Relaxed structures: amorphous Ge16Se55S18Te11

A learned potential made each cell by melting and quenching, and DFT then relaxed it at 0 K.

A cell of the glass, with its volume free (16 Ge, 18 S, 55 Se and 11 Te atoms), relaxed in r2SCAN+rVV10:
100
Lattice="14.5078 0 0 0 14.5078 0 0 0 14.5078" pbc="T T T"
S 11.504 0.531 0.04
Ge 12.131 2.691 0.066
Se 8.122 13.384 0.237
Se 8.537 2.665 0.297
Se 14.411 13.234 0.413
Ge 9.527 0.616 1.042
Se 2.819 4.042 1.039
Se 10.328 3.997 1.036
Te 4.561 2.045 1.225
Se 1.006 6.966 1.152
Ge 13.846 8.674 1.178
Se 14.021 3.325 1.304
Ge 2.036 13.552 1.398
S 11.844 7.718 1.535
Se 6.228 13.881 1.507
Se 6.566 10.244 1.593
S 6.649 8.009 1.674
S 11.104 11.852 1.748
S 8.584 7.438 1.902
Se 3.254 11.604 1.917
Ge 13.281 12.104 2.186
Se 2.705 7.895 2.458
Se 14.463 10.18 2.88
S 1.755 0.384 3.2
Se 9.722 0.617 3.381
Se 3.815 1.058 3.536
Te 13.195 2.361 3.498
Te 7.022 2.637 3.451
Te 6.187 5.231 3.545
Se 7.113 12.926 3.744
Ge 10.84 13.018 3.695
S 13.058 13.26 4.087
Te 11.251 4.179 4.241
Te 8.556 6.655 4.245
Se 10.608 8.933 4.376
Te 2.746 4.768 4.596
Se 2.2 7.3 4.655
Se 12.691 7.956 4.892
Se 4.294 10.344 4.881
Se 5.365 12.485 5.164
Se 6.041 8.821 5.285
Se 9.503 12.227 5.404
Se 6.723 1.727 5.894
Se 0.754 3.952 5.898
Se 11.915 0.934 6.404
Se 9.856 9.625 6.507
Se 1.181 11.459 6.5
Se 12.002 4.453 6.725
S 5.213 4.525 6.884
Ge 11.984 6.837 6.882
Se 8.342 2.85 7.011
S 1.105 0.506 7.29
Se 9.757 7.352 7.434
Se 13.556 11.825 7.479
Se 6.058 8.355 7.554
Ge 13.548 14.243 7.647
Se 3.922 2.973 7.915
Ge 1.958 4.327 7.947
Se 7.076 4.834 7.884
S 13.501 8.136 7.947
Ge 2.011 13.087 8.02
Se 2.426 6.663 8.146
S 4.201 13.401 8.24
Se 7.073 10.384 8.336
Se 10.207 12.614 8.603
Ge 11.12 1.299 8.655
S 9.268 0.05 9.014
Se 10.741 3.529 9.43
S 12.867 0.347 9.71
Se 0.585 4.056 9.902
S 13.597 7.663 9.929
Ge 0.956 6.408 9.985
Se 0.992 12.475 10.107
Ge 4.254 12.911 10.462
S 4.642 5.33 10.563
Se 6.472 10.211 10.576
Se 4.087 10.533 10.626
Te 11.459 11.852 10.717
Se 7.303 2.693 10.87
Se 8.25 6.415 11.028
Te 9.838 9.651 11.108
Se 2.333 13.989 11.337
Se 6.299 13.578 11.492
Se 10.505 2.665 11.614
Ge 6.56 4.835 11.588
S 1.796 7.236 11.884
Te 5.545 1.376 12.252
Se 12.78 3.033 12.333
Ge 3.388 5.761 12.375
Se 11.386 6.403 12.586
S 9.299 5.963 12.999
Se 2.381 3.749 13.268
Se 9.487 9.704 13.623
S 13.378 9.526 13.651
Se 4.817 6.834 13.903
Ge 11.439 8.392 13.93
Se 5.995 10.744 13.909
Se 6.216 4.935 13.976
Te 3.392 10.729 14.046
Se 3.066 0.457 14.268

A cell of the glass, with its volume free (16 Ge, 18 S, 55 Se and 11 Te atoms), relaxed in r2SCAN+rVV10:
100
Lattice="14.4324 0 0 0 14.4324 0 0 0 14.4324" pbc="T T T"
S 1.062 12.688 0.045
Se 13.546 5.332 0.143
S 0.28 1.946 0.286
Ge 4.058 9.347 0.267
S 12.454 10.359 0.302
Se 8.616 2.724 0.357
S 3.889 4.717 0.72
Se 8.387 9.454 0.999
S 5.461 3.491 1.116
Se 9.404 13.193 1.092
Te 7.024 14.218 1.23
Ge 0.44 14.391 1.349
S 12.776 13.733 1.721
Te 5.139 12.417 1.894
Se 8.515 6.003 2.056
Ge 9.306 3.776 2.38
Ge 9.257 11.212 2.398
Se 14.429 8.461 2.469
Se 4.2 8.775 2.582
Se 11.613 3.377 2.804
Se 4.783 2.363 2.983
Se 1.672 0.889 3.083
Se 11.381 10.881 3.32
S 3.08 10.499 3.423
Se 1.197 4.548 3.751
Se 9.223 7.211 3.947
Se 12.949 7.395 3.964
S 8.384 2.782 4.154
Ge 1.23 9.476 4.226
Se 7.696 11.117 4.181
Ge 6.298 3.463 4.479
S 5.779 5.633 4.617
S 2.081 13.833 4.715
Se 11.003 13.032 4.82
Se 11.476 4.316 4.953
Ge 0.28 6.282 5.08
Se 5.832 13.523 5.112
Se 14.243 11.067 5.313
Se 2.595 4.006 5.582
Ge 7.631 6.445 5.586
Se 2.051 7.786 5.636
Te 3.909 0.654 5.681
Ge 9.406 11.579 5.784
Se 14.028 1.69 5.93
Se 10.582 9.519 6.186
Ge 11.788 2.351 6.346
Se 10.246 0.623 6.472
S 6.354 2.531 6.594
Ge 0.676 3.546 6.936
Se 6.962 8.303 6.943
S 13.992 5.492 7.036
Se 5.894 12.087 7.01
Se 8.527 4.876 7.185
Se 0.5 11.027 7.559
Se 10.274 6.345 7.748
Ge 9.167 8.482 7.775
Te 8.221 12.587 7.886
Se 4.942 3.459 7.964
Se 11.744 3.325 8.541
Se 3.002 6.755 8.503
Se 13.404 9.717 8.757
Se 5.962 5.448 8.984
Se 11.536 11.18 9.039
Se 13.528 14.222 9.044
Se 1.268 3.05 9.17
Te 2.75 13.391 9.335
Te 8.032 1.695 9.498
Ge 13.512 2.127 9.537
S 1.398 7.736 9.551
Se 9.349 9.108 10.116
S 4.14 5.658 10.154
Se 4.11 0.879 10.263
Se 2.642 9.47 10.366
S 0.631 13.558 10.49
Se 5.608 10.799 10.722
Se 9.924 0.576 10.769
Se 12.363 6.541 10.906
S 7.81 7.768 11.036
Se 6.853 12.777 11.137
Se 7.296 2.987 11.549
Te 9.296 4.605 11.507
Te 10.896 11.59 11.516
Se 13.175 2.656 11.813
Ge 10.8 2.507 11.928
Se 1.5 10.294 12.191
Te 14.386 6.421 12.323
Ge 6.718 9.331 12.257
Te 5.28 14.366 12.344
Se 12.414 13.421 12.412
Te 12.558 8.835 12.66
Se 2.927 4.027 13.258
Se 2.08 1.861 13.402
Se 5.446 7.794 13.542
Se 8.109 10.838 13.503
S 11.449 5.491 14.012
Se 1.812 8.816 14.024
S 4.371 11.478 14.181
Se 10.739 1.854 14.255
Se 10.951 7.597 14.37
Ge 13.241 12.386 14.397

A cell of the glass, with its volume free (16 Ge, 18 S, 55 Se and 11 Te atoms), relaxed in r2SCAN+rVV10:
100
Lattice="14.673 0 0 0 14.673 0 0 0 14.673" pbc="T T T"
S 11.256 4.188 0.058
Ge 13.694 10.741 0.12
Se 5.346 3.992 0.496
Se 6.228 7.255 0.592
S 6.51 9.408 0.553
Te 2.199 12.326 0.571
Se 14.19 2.482 0.931
S 9.89 7.754 0.939
Se 9.669 11.587 0.865
Se 10.829 0.566 1.077
Ge 8.603 1.388 1.083
Te 2.93 3.974 1.292
Ge 8.602 9.525 1.445
Ge 11.913 2.636 1.535
S 12.786 10.081 2.039
Se 7.286 14.313 1.961
Se 13.562 13.646 2.132
Se 8.45 3.364 2.462
Se 2.665 7.397 2.741
Se 1.08 12.697 2.802
Se 2.027 9.571 3.379
Se 4.536 12.89 3.537
S 6.642 2.798 3.613
Se 3.198 3.159 3.643
S 13.438 7.364 3.575
Ge 14.312 9.404 3.552
Se 2.222 0.924 3.706
Se 11.551 3.457 3.757
Se 8.533 9.198 3.788
Ge 7.174 0.613 4.111
Se 0.369 4.505 4.44
Se 5.078 10.794 4.463
Se 7.439 11.107 4.548
Te 10.77 12.815 4.544
S 13.464 2.964 4.705
Se 3.196 6.301 4.768
Te 5.698 6.197 5.018
Se 5.363 14.286 5.269
Se 14.169 6.426 5.449
Se 9.067 0.784 5.525
Se 14.032 10.711 5.555
Te 12.942 14.042 5.744
S 2.544 0.578 5.807
Se 11.13 7.994 5.922
Se 5.354 8.36 6.432
S 10.267 11.567 6.534
Te 7.725 2.827 6.553
Ge 11.993 10.095 6.607
Se 0.541 1.253 6.795
Se 11.863 1.278 7.063
Se 7.394 9.093 7.257
S 9.048 5.989 8.101
Ge 10.769 7.422 8.173
S 2.109 6.361 8.296
Se 12.191 4.19 8.418
S 1.128 1.749 8.839
Se 2.937 13.179 8.807
Se 12.58 9.985 8.901
Se 8.468 2.476 8.989
Se 11.473 14.61 9.045
Se 12.715 6.39 9.117
Te 1.1 8.415 9.082
Ge 9.952 4.302 9.282
Se 3.497 9.44 9.473
Se 10.271 9.351 9.452
Te 7.414 8.196 9.663
Te 7.531 12.248 9.699
Se 14.034 13.023 9.946
Ge 1.276 14.461 9.925
Se 2.341 5.019 10.05
Ge 2.74 11.466 10.404
Se 6.201 10.278 10.592
Se 5.505 0.564 10.657
Se 11.151 1.378 10.831
Se 0.49 11.314 11.174
Te 4.217 5.954 11.415
Se 5.006 2.765 11.455
Se 9.775 4.547 11.654
S 8.43 13.252 11.683
Se 10.557 12.679 11.927
S 1.834 0.418 11.996
Se 13.229 1.545 11.996
S 13.832 3.666 11.962
Se 10.994 6.512 12.161
Ge 3.941 14.353 12.198
Te 0.447 7.238 12.338
Se 4.066 11.986 12.359
S 8.768 9.52 12.625
Se 2.828 7.675 12.887
Se 12.448 9.689 13.053
Se 7.249 6.331 13.27
Ge 10.375 10.832 13.399
Se 8.025 1.771 13.493
Ge 9.294 7.522 13.487
Ge 5.678 2.193 13.663
Ge 13.43 4.221 14.124
S 4.508 0.361 14.263
Se 13.471 13.116 14.549
S 1.193 10.208 14.599
Se 14.433 6.278 14.668

A cell of the glass, with its volume free (16 Ge, 18 S, 55 Se and 11 Te atoms), relaxed in r2SCAN+rVV10:
100
Lattice="14.3996 0 0 0 14.3996 0 0 0 14.3996" pbc="T T T"
S 13.121 12.511 0.232
Ge 9.567 5.067 0.257
Ge 10.89 12.856 0.328
Ge 6.283 3.834 0.525
Ge 4.896 11.242 0.596
Te 2.981 4.569 0.868
S 5.405 1.758 0.958
Ge 12.635 4.277 1.03
Se 8.431 3.229 1.241
Se 6.456 9.575 1.242
S 11.732 2.229 1.269
Se 5.171 5.559 1.702
Se 11.156 6.007 1.73
Se 7.328 13.294 1.721
Ge 8.227 11.066 1.814
Te 3.368 12.417 2.353
Ge 13.203 12.928 2.436
Se 0.034 4.014 2.565
Se 0.427 0.25 2.687
Se 4.12 2.095 2.716
Se 10.915 13.545 2.656
Ge 13.258 1.986 2.904
Se 0.589 7.425 3.1
Se 3.94 8.384 3.138
S 14.104 11.184 3.499
Se 8.062 6.315 3.663
Se 10.812 9.025 3.801
Se 8.941 10.551 4.022
Se 13.024 6.981 4.319
Se 5.53 3.074 4.371
Se 4.949 12.096 4.353
Se 5.666 8.66 4.72
S 12.035 1.909 4.756
Se 9.081 4.643 4.845
Ge 12.526 10.294 4.84
Te 2.049 8.541 4.936
Te 8.17 0.372 5.044
Se 2.289 4.886 5.162
S 6.37 6.661 5.187
Se 5.918 1.366 5.872
Se 3.209 11.544 5.902
Te 2.13 2.559 6.037
Se 10.31 6.215 6.237
Se 13.7 8.718 6.225
S 11.614 11.778 6.243
Se 0.301 13.847 6.241
Ge 13.25 1.303 6.543
Te 3.685 6.151 7.02
Se 7.149 11.286 6.972
Se 11.943 4.968 7.214
Te 8.526 13.403 7.33
Ge 13.501 12.16 7.401
S 0.178 2.846 7.499
S 0.443 10.44 7.557
Se 3.613 13.089 7.673
S 11.447 0.913 7.825
Ge 5.355 11.712 8.468
Se 1.175 6.154 8.653
Se 4.521 9.49 8.741
Se 4.547 4.485 8.837
S 6.801 3.992 8.857
Se 7.638 7.307 8.948
Se 10.717 4.23 9.179
Se 6.989 1.895 9.39
S 13.02 12.746 9.546
Se 3.197 1.345 9.81
Te 12.034 2.19 9.778
S 1.167 0.533 9.926
Se 11.164 11.637 10.017
Se 13.551 6.218 10.124
Ge 6.319 8.864 10.146
S 2.531 6.991 10.181
Se 11.603 9.36 10.17
Se 1.714 8.974 10.7
Se 6.028 12.391 10.665
Se 8.871 6.663 10.834
Se 7.669 10.72 10.871
Te 8.925 13.896 11.592
Ge 14.28 7.807 11.696
Se 7.459 1.598 11.822
Se 0.574 11.692 11.889
Se 5.378 7.776 12.041
Ge 1.122 13.976 11.975
Te 3.336 2.247 12.282
Ge 7.149 6.294 12.445
Se 12.319 8.969 12.4
Se 0.791 3.009 12.531
S 6.113 4.293 12.689
Se 10.553 3.943 12.782
Se 2.683 5.806 13.044
S 10.753 0.008 13.079
Se 12.756 4.852 13.08
Se 14.101 1.022 13.231
Se 3.186 14.28 13.15
S 3.594 10.134 13.548
Se 0.641 6.808 13.768
Se 6.296 12.934 14.028
Te 1.398 10.931 14.196
S 8.231 6.837 14.322
Se 9.754 10.816 14.397

A cell of the glass, with its volume free (16 Ge, 18 S, 55 Se and 11 Te atoms), relaxed in r2SCAN+rVV10:
100
Lattice="14.5233 0 0 0 14.5233 0 0 0 14.5233" pbc="T T T"
Se 4.849 8.918 0.039
Se 11.974 7.51 0.166
Te 4.517 1.78 0.662
Se 12.222 0.802 0.788
Se 6.252 5.896 0.778
Se 4.809 13.818 0.834
S 13.599 2.485 1.146
Se 10.122 12.102 1.164
Se 1.091 1.616 1.28
Se 6.978 2.302 1.33
Se 10.374 3.378 1.445
Ge 8.969 10.035 1.372
Te 12.496 11.431 1.821
Ge 1.242 7.859 2.104
S 6.974 10.6 2.222
Se 2.348 10.958 2.175
Se 14.464 5.927 2.497
S 3.359 7.312 2.668
Se 9.996 8.399 2.745
Te 6.859 4.433 2.794
Se 0.553 9.843 3.244
Te 11.101 4.596 3.403
S 3.934 10.948 3.706
S 7.313 13.961 3.841
Se 11.978 0.381 4.021
Ge 4.106 8.733 4.221
Ge 7.356 9.819 4.313
Se 1.156 0.527 4.391
Te 12.401 12.338 4.391
Se 8.134 1.46 4.482
Se 6.257 7.718 4.522
Se 9.686 9.719 4.675
Se 14.403 6.37 4.805
S 12.774 7.893 4.806
S 4.431 1.91 4.918
Se 9.487 4.113 5.18
Ge 13.67 1.052 5.528
Se 3.325 5.005 5.69
Ge 7.436 13.093 5.878
Se 6.249 11.053 6.009
Ge 2.815 0.818 6.061
Ge 6.352 1.736 6.067
Se 13.471 3.373 6.056
Se 2.948 8.988 6.269
Te 13.307 9.624 6.548
S 1.482 12.289 6.523
Se 9.699 12.914 6.584
Se 3.499 13.18 6.785
Se 6.901 3.737 7.218
Se 8.729 6.572 7.161
Ge 2.955 6.822 7.183
S 6.353 14.429 7.361
Ge 4.643 4.364 7.553
Se 13.192 0.149 7.691
Se 1.956 2.153 7.845
Se 8.186 8.682 7.793
Ge 12.493 2.418 7.989
Te 11.242 6.253 8.003
Se 10.135 2.796 8.151
Se 0.773 6.709 8.208
Se 11.875 8.568 8.509
S 4.603 6.319 8.643
Ge 0.849 11.849 8.641
S 3.96 2.508 8.659
S 13.25 11.434 8.67
Te 9.384 11.613 8.714
Se 1.223 4.815 9.54
Se 2.022 9.957 9.521
Se 4.123 11.012 9.62
S 1.416 13.601 9.939
Se 12.874 3.483 10.11
Se 8.746 13.521 10.319
Te 8.221 8.775 10.44
Se 10.667 2.562 10.501
Se 8.787 6.38 10.824
Ge 3.144 12.695 10.993
Se 4.593 0.032 11.341
Se 13.56 7.143 11.451
Se 6.689 5.508 11.583
Ge 1.165 6.038 11.603
S 2.936 7.428 11.583
Se 7.115 2.325 12.045
Te 12.244 13.17 12.034
Se 9.807 12.433 12.108
S 4.99 9.999 12.552
Se 6.669 11.383 12.782
Se 12.048 1.003 12.921
Se 12.315 5.904 12.989
Se 2.523 11.822 13.144
Ge 5.758 13.611 13.175
Se 7.782 0.469 13.291
Se 1.229 4.591 13.49
Se 0.755 13.333 13.519
Se 1.62 1.019 13.586
S 10.861 9.059 13.553
Te 7.639 4.316 13.671
Ge 3.111 7.48 13.806
S 8.857 8.886 13.931
Se 3.422 5.151 14.315
S 1.121 8.266 14.439

A cell of the glass, with its volume free (16 Ge, 18 S, 55 Se and 11 Te atoms), relaxed in r2SCAN+rVV10:
100
Lattice="14.5649 0 0 0 14.5649 0 0 0 14.5649" pbc="T T T"
Ge 6.216 2.663 0.04
Ge 14.541 0.703 0.068
Se 7.697 8.712 0.177
Se 7.727 12.638 0.232
Se 1.452 13.472 0.425
Se 1.137 7.042 0.451
Se 10.624 5.051 0.849
Se 12.326 0.123 0.858
Se 0.515 2.71 1.239
Ge 13.436 6.803 1.248
Se 12.576 12.411 1.416
Se 12.447 8.942 1.64
Te 4.204 8.591 1.746
Se 6.055 3.749 2.14
Ge 0.172 12.815 2.321
Te 6.824 8.015 2.526
Se 2.419 5.232 2.593
Ge 11.577 4.454 2.972
Se 1.154 10.753 3.026
Se 4.19 13.298 3.032
S 7.164 0.26 3.155
S 3.511 0.814 3.185
S 13.394 5.711 3.215
Ge 14.361 1.925 3.349
Ge 5.524 1.79 3.391
Se 2.86 7.419 3.509
Se 12.033 2.268 3.788
Te 13.681 9.453 3.811
Se 8.547 11.986 3.78
S 8.67 1.423 3.927
S 0.268 14.361 3.957
S 9.685 4.924 4.078
Te 6.294 10.854 4.291
Se 2.877 3.81 4.385
Te 9.833 7.326 4.503
Se 10.266 10.579 4.56
Se 0.741 3.192 5.132
Se 4.875 12.738 5.283
Se 5.549 2.26 5.733
Ge 7.847 1.747 6.006
Se 12.922 12.302 5.994
Se 5.775 5.428 6.257
S 11.067 11.168 6.526
Se 13.412 5.707 6.574
Se 1.972 11.575 6.745
S 6.31 7.558 6.777
Se 9.091 3.543 6.916
Se 2.531 7.333 6.921
S 11.31 0.903 7.104
Te 10.024 7.328 7.23
S 0.353 10.195 7.346
Se 7.777 14.318 7.308
Se 12.531 7.679 7.487
S 0.392 0.392 7.61
Ge 12.931 14.019 7.655
Se 2.968 3.538 8.015
Ge 4.543 7.896 8.12
Te 8.051 10.35 8.179
Se 14.081 4.241 8.287
Ge 5.044 4.623 8.421
Se 5.795 11.654 8.43
Ge 1.749 13.312 8.398
Se 1.202 8.469 8.478
Ge 9.725 0.206 8.559
Se 3.817 14.475 8.554
Ge 8.321 3.336 9.147
Se 12.176 3.255 9.201
S 6.148 2.873 9.308
Te 4.265 10.037 9.598
Se 10.387 12.755 9.628
S 4.871 6.362 9.777
S 8.894 5.325 10.023
Se 7.808 8.688 10.039
Se 12.589 13.576 9.954
S 9.353 1.68 10.231
Te 1.895 3.166 10.294
Se 12.482 9.905 10.626
Se 0.967 12.606 10.554
Ge 4.118 14.404 10.911
Se 6.408 13.789 11.324
Se 12.28 4.239 11.374
Se 0.325 6.964 11.447
Se 11.153 8.198 11.539
Se 3.018 12.455 11.716
Se 3.471 1.936 11.874
Se 1.367 9.021 11.883
Se 9.132 9.34 11.874
Se 9.077 4.887 12.187
Se 14.431 1.211 12.337
Se 12.98 11.192 12.508
Te 12.052 2.091 12.681
Se 5.606 4.188 12.873
Se 1.309 5.638 13.146
S 7.24 5.649 13.163
Se 14.555 9.763 13.61
Ge 6.818 14.439 13.577
Te 6.349 10.641 13.884
Se 8.322 1.651 14.078
S 12.434 5.557 14.265
S 4.972 0.777 14.502
